Relaxed structures: Pnnm InS(010) on P-4m2 AlInP2(100) [zincblende (110)]

5 cells of InS(010) on 4 of AlInP2(100), with [001] along [010]; the film is strained by +1.4% and +1.1% in the plane and −0.1% along its normal. The learned potential PET-MAD placed the film on the substrate, for up to three pairs of terminations. DFT then relaxed up to 6 Å on each side of the interface, with the rest of the substrate held and the rest of the film rigid, and the same atoms of each slab alone.

The interface (20 Al, 70 In, 40 P and 50 S atoms), relaxed in r2SCAN+rVV10:
180
Lattice="3.9996 0 0 0 22.7519 0 0 0 60.48" pbc="T T F"
P 1.995 3.938 7.568
P 1.995 9.625 7.568
P 1.995 15.313 7.568
P 1.995 21.001 7.568
In 3.994 5.266 8.15
In 3.994 10.954 8.15
In 3.994 16.642 8.15
In 3.994 22.33 8.15
P 0 1.528 9.705
Al 2.001 2.82 9.656
P 0 7.216 9.705
Al 2.001 8.508 9.656
P 0 12.904 9.705
Al 2.001 14.196 9.656
P 0 18.592 9.705
Al 2.001 19.884 9.656
P 2.001 4.105 11.698
In 0.002 5.67 11.746
P 2.001 9.793 11.698
In 0.002 11.358 11.746
P 2.001 15.481 11.698
In 0.002 17.046 11.746
P 2.001 21.169 11.698
In 0.002 22.734 11.746
P 0 1.55 13.714
Al 2 2.844 13.714
P 0 7.238 13.714
Al 2 8.532 13.714
P 0 12.925 13.714
Al 2 14.22 13.714
P 0 18.613 13.714
Al 2 19.908 13.714
In 0 0 15.714
P 2 4.138 15.714
In 0 5.688 15.714
P 2 9.826 15.714
In 0 11.376 15.714
P 2 15.514 15.714
In 0 17.064 15.714
P 2 21.202 15.714
P 0 1.55 17.713
Al 2 2.844 17.713
P 0 7.238 17.713
Al 2 8.532 17.713
P 0 12.925 17.713
Al 2 14.22 17.713
P 0 18.613 17.713
Al 2 19.908 17.713
In 0 0 19.713
P 2 4.138 19.713
In 0 5.688 19.713
P 2 9.826 19.713
In 0 11.376 19.713
P 2 15.514 19.713
In 0 17.064 19.713
P 2 21.202 19.713
Al 1.988 14.105 21.618
Al 2.006 2.842 21.724
P 0.009 7.31 21.656
Al 2.008 8.556 21.673
P 3.989 12.857 21.706
P 3.994 18.615 21.743
P 0.003 1.497 21.827
Al 1.994 19.953 21.784
P 2.032 4.405 23.527
In 3.971 16.798 23.527
P 1.973 15.295 23.607
In 0.032 5.898 23.724
P 2.005 9.835 23.651
In 0.004 11.345 23.736
P 1.987 21.189 23.905
In 3.996 0.075 24.015
Al 1.91 19.395 25.527
Al 2.064 3.347 25.584
Al 1.986 14.059 25.635
P 3.909 18.137 25.601
P 0.07 2.087 25.696
Al 2.018 8.664 25.685
P 0.021 7.384 25.795
P 3.989 12.778 25.809
S 2.05 4.558 27.578
S 2.013 9.825 27.633
S 1.975 15.19 27.558
S 2.076 0.108 27.658
In 3.979 16.758 27.836
S 1.827 19.517 27.775
In 0.013 11.398 27.998
In 0.044 6.195 28.072
In 0.008 1.748 28.222
In 3.796 20.994 28.339
In 0.041 7.631 30.63
In 0.056 3.097 30.699
In 0.034 12.357 30.674
In 0.016 16.998 30.679
In 0.1 21.557 30.887
S 2.049 4.707 31.044
S 2.04 9.231 31.033
S 2.034 13.927 31.04
S 2.067 0.382 31.107
S 2.018 18.541 31.091
S 0.039 2.52 33.13
S 0.039 7.07 33.13
S 0.039 11.62 33.13
S 0.039 16.171 33.13
S 0.039 20.721 33.13
In 2.041 0.95 33.492
In 2.041 5.501 33.492
In 2.041 10.051 33.492
In 2.041 14.601 33.492
In 2.041 19.152 33.492
In 2.033 4.434 36.06
In 2.033 8.984 36.06
In 2.033 13.534 36.06
In 2.033 18.085 36.06
In 2.033 22.635 36.06
S 0.034 2.865 36.419
S 0.034 7.415 36.419
S 0.034 11.966 36.419
S 0.034 16.516 36.419
S 0.034 21.066 36.419
S 2.034 0.586 38.479
S 2.034 5.136 38.479
S 2.034 9.687 38.479
S 2.034 14.237 38.479
S 2.034 18.788 38.479
In 0.033 2.157 38.836
In 0.033 6.707 38.836
In 0.033 11.257 38.836
In 0.033 15.808 38.836
In 0.033 20.358 38.836
In 0.041 3.224 41.404
In 0.041 7.774 41.404
In 0.041 12.324 41.404
In 0.041 16.875 41.404
In 0.041 21.425 41.404
S 2.039 0.241 41.767
S 2.039 4.791 41.767
S 2.039 9.342 41.767
S 2.039 13.892 41.767
S 2.039 18.443 41.767
S 0.039 2.52 43.822
S 0.039 7.07 43.822
S 0.039 11.62 43.822
S 0.039 16.171 43.822
S 0.039 20.721 43.822
In 2.041 0.95 44.184
In 2.041 5.501 44.184
In 2.041 10.051 44.184
In 2.041 14.601 44.184
In 2.041 19.152 44.184
In 2.033 4.434 46.752
In 2.033 8.984 46.752
In 2.033 13.534 46.752
In 2.033 18.085 46.752
In 2.033 22.635 46.752
S 0.034 2.865 47.111
S 0.034 7.415 47.111
S 0.034 11.966 47.111
S 0.034 16.516 47.111
S 0.034 21.066 47.111
S 2.035 0.581 49.193
S 2.035 5.131 49.193
S 2.035 9.681 49.193
S 2.035 14.232 49.193
S 2.035 18.782 49.193
In 0.036 2.156 49.523
In 0.036 6.707 49.523
In 0.036 11.257 49.523
In 0.036 15.807 49.523
In 0.036 20.358 49.523
In 0.022 3.545 51.927
In 0.022 8.095 51.927
In 0.022 12.646 51.927
In 0.022 17.196 51.927
In 0.022 21.746 51.927
S 2.023 4.545 52.93
S 2.023 9.096 52.93
S 2.023 13.646 52.93
S 2.023 18.196 52.93
S 2.023 22.747 52.93

The strained slab of Pnnm InS(010) alone (50 In and 50 S atoms), relaxed in r2SCAN+rVV10:
100
Lattice="3.9996 0 0 0 22.7519 0 0 0 40.32" pbc="T T F"
S 2.662 11.292 7.086
S 1.479 1.522 7.214
S 1.14 14.808 7.356
S 2.897 18.538 7.845
S 3.134 5.14 7.883
In 0.671 12.177 8.131
In 3.469 2.501 8.178
In 3.144 15.935 8.333
In 1.13 5.927 9.207
In 0.904 19.397 9.182
In 3.913 2.868 10.918
In 0.1 12.275 10.917
In 0.225 7.883 10.995
In 3.798 16.386 10.977
In 0.127 21.421 10.973
S 2.115 0.224 11.299
S 2.216 9.435 11.29
S 1.935 4.566 11.38
S 2.092 13.928 11.385
S 1.876 18.176 11.364
S 0.037 2.499 13.407
S 0.037 7.05 13.407
S 0.037 11.6 13.407
S 0.037 16.15 13.407
S 0.037 20.701 13.407
In 2.038 0.93 13.77
In 2.038 5.48 13.77
In 2.038 10.031 13.77
In 2.038 14.581 13.77
In 2.038 19.131 13.77
In 2.031 4.413 16.338
In 2.031 8.964 16.338
In 2.031 13.514 16.338
In 2.031 18.064 16.338
In 2.031 22.615 16.338
S 0.032 2.845 16.697
S 0.032 7.395 16.697
S 0.032 11.945 16.697
S 0.032 16.496 16.697
S 0.032 21.046 16.697
S 2.032 0.566 18.756
S 2.032 5.116 18.756
S 2.032 9.666 18.756
S 2.032 14.217 18.756
S 2.032 18.767 18.756
In 0.031 2.136 19.113
In 0.031 6.687 19.113
In 0.031 11.237 19.113
In 0.031 15.787 19.113
In 0.031 20.338 19.113
In 0.038 3.203 21.681
In 0.038 7.754 21.681
In 0.038 12.304 21.681
In 0.038 16.854 21.681
In 0.038 21.405 21.681
S 2.037 0.221 22.045
S 2.037 4.771 22.045
S 2.037 9.321 22.045
S 2.037 13.872 22.045
S 2.037 18.422 22.045
S 0.037 2.499 24.099
S 0.037 7.05 24.099
S 0.037 11.6 24.099
S 0.037 16.15 24.099
S 0.037 20.701 24.099
In 2.038 0.93 24.461
In 2.038 5.48 24.461
In 2.038 10.031 24.461
In 2.038 14.581 24.461
In 2.038 19.131 24.461
In 2.031 4.413 27.029
In 2.031 8.964 27.029
In 2.031 13.514 27.029
In 2.031 18.064 27.029
In 2.031 22.615 27.029
S 0.032 2.845 27.388
S 0.032 7.395 27.388
S 0.032 11.945 27.388
S 0.032 16.496 27.388
S 0.032 21.046 27.388
S 2.033 0.56 29.47
S 2.033 5.111 29.47
S 2.033 9.661 29.47
S 2.033 14.211 29.47
S 2.033 18.762 29.47
In 0.033 2.136 29.8
In 0.033 6.686 29.8
In 0.033 11.237 29.8
In 0.033 15.787 29.8
In 0.033 20.337 29.8
In 0.019 3.525 32.204
In 0.019 8.075 32.204
In 0.019 12.625 32.204
In 0.019 17.176 32.204
In 0.019 21.726 32.204
S 2.021 4.525 33.208
S 2.021 9.075 33.208
S 2.021 13.626 33.208
S 2.021 18.176 33.208
S 2.021 22.726 33.208

The interface (20 Al, 70 In, 40 P and 50 S atoms), relaxed in r2SCAN+rVV10:
180
Lattice="3.9996 0 0 0 22.7519 0 0 0 60.48" pbc="T T F"
P 3.997 1.447 7.465
P 3.997 7.135 7.465
P 3.997 12.823 7.465
P 3.997 18.511 7.465
Al 1.998 2.474 8.139
Al 1.998 8.162 8.139
Al 1.998 13.85 8.139
Al 1.998 19.537 8.139
In 0.002 0.021 9.59
In 0.002 5.709 9.59
In 0.002 11.397 9.59
In 0.002 17.085 9.59
P 2 4.163 9.757
P 2 9.851 9.757
P 2 15.539 9.757
P 2 21.227 9.757
P 0.001 1.526 11.677
Al 2.001 2.829 11.734
P 0.001 7.214 11.677
Al 2.001 8.517 11.734
P 0.001 12.902 11.677
Al 2.001 14.204 11.734
P 0.001 18.59 11.677
Al 2.001 19.892 11.734
In 0 0 13.706
P 2 4.138 13.706
In 0 5.688 13.706
P 2 9.826 13.706
In 0 11.376 13.706
P 2 15.514 13.706
In 0 17.064 13.706
P 2 21.202 13.706
P 0 1.55 15.706
Al 2 2.844 15.706
P 0 7.238 15.706
Al 2 8.532 15.706
P 0 12.925 15.706
Al 2 14.22 15.706
P 0 18.613 15.706
Al 2 19.908 15.706
In 0 0 17.705
P 2 4.138 17.705
In 0 5.688 17.705
P 2 9.826 17.705
In 0 11.376 17.705
P 2 15.514 17.705
In 0 17.064 17.705
P 2 21.202 17.705
P 0 1.55 19.705
Al 2 2.844 19.705
P 0 7.238 19.705
Al 2 8.532 19.705
P 0 12.925 19.705
Al 2 14.22 19.705
P 0 18.613 19.705
Al 2 19.908 19.705
P 2.019 4.21 21.64
In 3.981 11.259 21.599
In 0.018 5.707 21.671
P 1.983 9.758 21.694
P 1.989 15.543 21.704
In 0.005 22.744 21.733
In 3.993 17.139 21.798
P 2.003 21.159 21.797
Al 1.926 13.997 23.523
P 0.042 1.777 23.555
P 3.931 12.735 23.595
Al 2.038 3.011 23.667
P 0.001 7.227 23.669
Al 1.998 8.473 23.703
Al 2.021 20 23.947
P 0.005 18.618 23.952
In 3.852 16.581 25.482
In 0.125 0.43 25.62
In 3.984 11.16 25.562
P 1.854 15.071 25.557
P 2.035 4.217 25.723
In 0.033 5.731 25.668
P 1.986 9.648 25.737
P 2.129 21.683 25.686
S 0.172 19.776 27.747
S 3.961 12.235 27.765
S 0.074 1.635 27.856
S 0.021 6.877 27.871
In 1.974 13.798 27.943
S 3.619 16.383 27.985
In 2.021 8.461 28.087
In 2.068 3.265 28.163
In 2.097 21.375 28.28
In 1.546 17.791 28.631
In 2.071 4.724 30.726
In 2.1 0.131 30.758
In 2.059 9.454 30.771
In 2.019 14.053 30.791
In 2.202 18.661 31.011
S 0.071 6.319 31.15
S 0.09 1.75 31.153
S 0.062 11.014 31.151
S 0.025 15.605 31.209
S 0.135 20.228 31.198
S 2.072 4.146 33.236
S 2.072 8.697 33.236
S 2.072 13.247 33.236
S 2.072 17.798 33.236
S 2.072 22.348 33.236
In 0.073 2.577 33.599
In 0.073 7.128 33.599
In 0.073 11.678 33.599
In 0.073 16.228 33.599
In 0.073 20.779 33.599
In 0.066 1.51 36.167
In 0.066 6.06 36.167
In 0.066 10.611 36.167
In 0.066 15.161 36.167
In 0.066 19.712 36.167
S 2.067 4.492 36.526
S 2.067 9.042 36.526
S 2.067 13.592 36.526
S 2.067 18.143 36.526
S 2.067 22.693 36.526
S 0.067 2.213 38.585
S 0.067 6.763 38.585
S 0.067 11.314 38.585
S 0.067 15.864 38.585
S 0.067 20.414 38.585
In 2.065 3.784 38.943
In 2.065 8.334 38.943
In 2.065 12.884 38.943
In 2.065 17.435 38.943
In 2.065 21.985 38.943
In 2.073 0.3 41.511
In 2.073 4.851 41.511
In 2.073 9.401 41.511
In 2.073 13.951 41.511
In 2.073 18.502 41.511
S 0.072 1.868 41.874
S 0.072 6.418 41.874
S 0.072 10.969 41.874
S 0.072 15.519 41.874
S 0.072 20.069 41.874
S 2.072 4.146 43.928
S 2.072 8.697 43.928
S 2.072 13.247 43.928
S 2.072 17.798 43.928
S 2.072 22.348 43.928
In 0.073 2.577 44.291
In 0.073 7.128 44.291
In 0.073 11.678 44.291
In 0.073 16.228 44.291
In 0.073 20.779 44.291
In 0.066 1.51 46.859
In 0.066 6.06 46.859
In 0.066 10.611 46.859
In 0.066 15.161 46.859
In 0.066 19.712 46.859
S 2.067 4.492 47.218
S 2.067 9.042 47.218
S 2.067 13.592 47.218
S 2.067 18.143 47.218
S 2.067 22.693 47.218
S 0.068 2.208 49.299
S 0.068 6.758 49.299
S 0.068 11.308 49.299
S 0.068 15.859 49.299
S 0.068 20.409 49.299
In 2.068 3.783 49.629
In 2.068 8.334 49.629
In 2.068 12.884 49.629
In 2.068 17.434 49.629
In 2.068 21.985 49.629
In 2.054 0.621 52.034
In 2.054 5.172 52.034
In 2.054 9.722 52.034
In 2.054 14.273 52.034
In 2.054 18.823 52.034
S 0.056 1.622 53.037
S 0.056 6.172 53.037
S 0.056 10.723 53.037
S 0.056 15.273 53.037
S 0.056 19.823 53.037
